Relaxed crystal structures

SbSeI (Pnma), relaxed in r2SCAN+rVV10:
{"group": "Pnma", "cell": {"a": 8.835, "b": 4.141, "c": 10.496}, "sites": [["Sb", "4c", 0.1154, 0.25, 0.1293], ["Se", "4c", 0.8357, 0.25, 0.0463], ["I", "4c", 0.515, 0.25, 0.8259]]}

AsSeI (P212121), relaxed in r2SCAN+rVV10:
{"group": "P2_12_12_1", "cell": {"a": 8.74, "b": 4.064, "c": 10.084}, "sites": [["As", "4a", 0.0967, 0.142, 0.3754], ["Se", "4a", 0.8396, 0.2127, 0.2914], ["I", "4a", -0.0144, 0.7505, 0.5759]]}

ScSeI (Pmmn), relaxed in r2SCAN+rVV10:
{"group": "Pmmn", "origin": 2, "cell": {"a": 5.349, "b": 3.962, "c": 8.72}, "sites": [["Sc", "2b", 0.25, 0.75, 0.1176], ["Se", "2a", 0.25, 0.25, -0.0927], ["I", "2a", 0.25, 0.25, 0.3573]]}

RhSeI (P63mc), relaxed in PBE:
{"group": "P6_3mc", "cell": {"a": 3.785, "c": 13.375}, "sites": [["Rh", "2b", "1/3", "2/3", 0], ["Se", "2a", 0, 0, 0.0929], ["I", "2b", "1/3", "2/3", 0.3791]]}

CdSbSe2I (C2/m), relaxed in r2SCAN+rVV10:
{"group": "C2/m", "cell": {"a": 13.575, "b": 4.123, "c": 10.275, "beta": 91.56}, "sites": [["Cd", "2a", 0, 0, 0], ["Cd", "2c", 0, 0, 0.5], ["Sb", "4i", 0.2888, 0, 0.1802], ["Se", "4i", 0.9181, 0, 0.2388], ["Se", "4i", 0.6441, 0, 0.0558], ["I", "4i", 0.6379, 0, 0.4194]]}

Y4C2SeI2 (P-3m1), relaxed in r2SCAN+rVV10:
{"group": "P-3m1", "cell": {"a": 3.812, "c": 16.999}, "sites": [["Se", "1a", 0, 0, 0], ["Y", "2d", "1/3", "2/3", 0.1133], ["C", "2d", "2/3", "1/3", 0.1913], ["Y", "2c", 0, 0, 0.2685], ["I", "2d", "1/3", "2/3", 0.3961]]}

YSeI (Pmmn), relaxed in PBE:
{"group": "Pmmn", "origin": 2, "cell": {"a": 5.655, "b": 4.244, "c": 10.204}, "sites": [["Y", "2b", 0.25, 0.75, 0.1126], ["Se", "2a", 0.25, 0.25, -0.0766], ["I", "2a", 0.25, 0.25, 0.3278]]}

MgAsSe2I (C2/m), relaxed in r2SCAN+rVV10:
{"group": "C2/m", "cell": {"a": 13.208, "b": 3.905, "c": 10.158, "beta": 92.06}, "sites": [["Mg", "2a", 0, 0, 0], ["Mg", "2c", 0, 0, 0.5], ["As", "4i", 0.3022, 0, 0.1679], ["Se", "4i", 0.9193, 0, 0.2388], ["Se", "4i", 0.6414, 0, 0.0547], ["I", "4i", 0.6343, 0, 0.4103]]}

MgSbSe2I (C2/m), relaxed in r2SCAN+rVV10:
{"group": "C2/m", "cell": {"a": 13.378, "b": 4.046, "c": 10.198, "beta": 91.56}, "sites": [["Mg", "2a", 0, 0, 0], ["Mg", "2c", 0, 0, 0.5], ["Sb", "4i", 0.2954, 0, 0.1834], ["Se", "4i", 0.9267, 0, 0.2419], ["Se", "4i", 0.6384, 0, 0.0544], ["I", "4i", 0.6357, 0, 0.4235]]}

AsSeI (P21/c), relaxed in r2SCAN+rVV10:
{"group": "P2_1/n", "cell": {"a": 8.906, "b": 4.098, "c": 9.895, "beta": 92.67}, "sites": [["As", "4e", 0.141, 0.8731, 0.3617], ["Se", "4e", 0.4028, 0.9543, 0.3146], ["I", "4e", 0.222, 0.4965, 0.581]]}

ZrSeI2 (C2/m), relaxed in PBE:
{"group": "C2/m", "cell": {"a": 22.648, "b": 5.097, "c": 9.809, "beta": 132.75}, "sites": [["Zr", "4i", 0.0797, 0, 0.0016], ["Se", "4i", 0.0681, 0, 0.2551], ["I", "4i", 0.665, 0, 0.1692], ["I", "4i", 0.1207, 0, 0.7938]]}

HfSeI2 (C2/m), relaxed in PBE:
{"group": "C2/m", "cell": {"a": 22.487, "b": 3.97, "c": 12.441, "beta": 142.38}, "sites": [["Hf", "4i", 0.3115, 0, -0.0303], ["Se", "4i", 0.3151, 0, 0.1975], ["I", "4i", 0.9705, 0, 0.2142], ["I", "4i", 0.313, 0, 0.7532]]}

HfSeI2 (Pnma), relaxed in r2SCAN+rVV10:
{"group": "Pnma", "cell": {"a": 9.537, "b": 3.944, "c": 14.701}, "sites": [["Hf", "4c", 0.1035, 0.25, 0.0914], ["Se", "4c", 0.0781, 0.25, 0.9067], ["I", "4c", 0.6718, 0.25, 0.9347], ["I", "4c", 0.1294, 0.25, 0.2753]]}

HfSeIBr (Pnma), relaxed in r2SCAN+rVV10:
{"group": "Pnma", "cell": {"a": 9.67, "b": 3.895, "c": 13.491}, "sites": [["Hf", "4c", 0.0999, 0.25, 0.1021], ["Se", "4c", 0.0815, 0.25, 0.8989], ["I", "4c", 0.6767, 0.25, 0.9225], ["Br", "4c", 0.1226, 0.25, 0.2859]]}

HfSeIBr (Pnma), relaxed in r2SCAN+rVV10:
{"group": "Pnma", "cell": {"a": 8.181, "b": 3.832, "c": 16.4}, "sites": [["Hf", "4c", 0.1083, 0.25, 0.0871], ["Se", "4c", 0.1108, 0.25, 0.9201], ["Br", "4c", 0.6557, 0.25, 0.9274], ["I", "4c", 0.1222, 0.25, 0.2514]]}
